Relaxed structures from a DFT study of a free-standing (110) film of 7 cation layers cut from cubic (fluorite, Fm-3m) CeO2; bare

They can include metastable forms, forms that only their symmetry keeps from distorting, and reference structures, such as a clean host or a free molecule. Many lattices were held, and may come from another functional. Learned potentials proposed many of the starting structures, and made any amorphous part.

A film (14 Ce and 28 O atoms), relaxed in r2SCAN+rVV10:
42
Lattice="5.4268 0 0 0 7.6747 0 0 0 25.5" pbc="T T F"
O 1.285 1.922 7.026
O 4.14 1.921 7.025
O 1.285 5.759 7.026
O 4.14 5.759 7.025
Ce 5.425 0.003 7.155
Ce 5.425 3.84 7.155
Ce 2.711 1.921 8.821
Ce 2.711 5.758 8.821
O 1.347 0.002 8.909
O 4.074 0.002 8.908
O 1.347 3.839 8.909
O 4.074 3.839 8.908
O 1.353 1.92 10.827
O 4.071 1.92 10.826
O 1.353 5.757 10.826
O 4.071 5.757 10.826
Ce 5.424 0.001 10.858
Ce 5.424 3.838 10.858
O 1.352 0 12.75
O 4.067 0.001 12.75
Ce 2.711 1.919 12.75
O 1.352 3.838 12.75
O 4.067 3.838 12.75
Ce 2.711 5.757 12.75
Ce 5.425 0 14.641
Ce 5.425 3.837 14.641
O 1.353 1.919 14.673
O 4.071 1.919 14.673
O 1.353 5.756 14.673
O 4.071 5.756 14.673
O 4.074 0 16.591
O 1.347 3.836 16.59
O 4.074 3.837 16.591
O 1.347 7.674 16.59
Ce 2.711 1.918 16.678
Ce 2.711 5.755 16.678
Ce 5.426 3.836 18.345
Ce 5.426 7.674 18.345
O 1.288 1.917 18.473
O 4.142 1.918 18.475
O 1.288 5.755 18.473
O 4.142 5.756 18.475
